Relaxed point defects in Os3AlSi2 (P4/mmm)

Each is one defect in a periodic cell, named by the atoms that it adds and removes. Nearby atoms may have rearranged, and its site needn't be the most stable one. Unless it was free, the lattice is the bulk crystal's, which may come from another functional.

One Al vacancy (Al9Os30Si20), relaxed in r2SCAN:
59
Lattice="2.947 8.8411 0 8.8411 -2.947 0 2.947 2.947 -8.9004" pbc="T T T"
Os 8.848 2.953 -8.898
Os 8.832 5.906 -8.887
Os 5.893 8.833 -8.884
Os 8.838 8.849 -8.886
Si 7.344 1.494 -7.374
Si 10.312 1.476 -7.39
Si 4.417 4.422 -7.359
Si 7.369 4.419 -7.388
Si 10.337 4.399 -7.374
Si 7.347 7.344 -7.367
Si 4.421 7.369 -7.388
Si 10.314 7.369 -7.388
Si 13.283 7.396 -7.373
Si 7.364 10.314 -7.387
Os 8.829 0.012 -6.017
Os 8.838 2.947 -6.011
Os 11.793 2.947 -6.027
Os 2.949 2.957 -6.026
Os 5.885 2.95 -6.029
Os 5.889 5.885 -6.022
Os 8.851 5.882 -6.013
Os 11.799 5.907 -6.02
Os 5.893 8.841 -6.007
Os 8.828 8.829 -6.012
Al 1.48 1.49 -4.453
Al 4.419 1.512 -4.451
Al 7.351 1.481 -4.45
Al 10.352 1.477 -4.452
Al 10.331 4.413 -4.45
Al 10.315 7.368 -4.45
Al 7.33 4.417 -4.449
Al 4.422 7.329 -4.449
Al 7.361 7.351 -4.448
Os 5.883 -0.013 -2.881
Os 8.831 0.012 -2.887
Os 5.889 2.947 -2.874
Os 8.844 2.947 -2.89
Os 2.952 2.956 -2.878
Os 2.956 5.891 -2.871
Os 5.892 5.884 -2.874
Os 8.853 5.882 -2.883
Os 11.801 5.906 -2.888
Os 5.895 8.841 -2.893
Si 7.368 -1.475 -1.513
Si 1.494 1.497 -1.533
Si 4.42 1.472 -1.512
Si 7.345 1.495 -1.527
Si 10.313 1.475 -1.512
Si 4.424 4.419 -1.541
Si 7.37 4.418 -1.511
Si 10.338 4.4 -1.527
Si 7.346 7.34 -1.527
Si 4.424 7.368 -1.514
Os 2.948 0.008 -0.016
Os 8.85 -0.012 -0.014
Os 2.947 2.947 0
Os 8.834 2.941 -0.002
Os 8.841 5.894 0
Os 2.951 8.833 -0.015
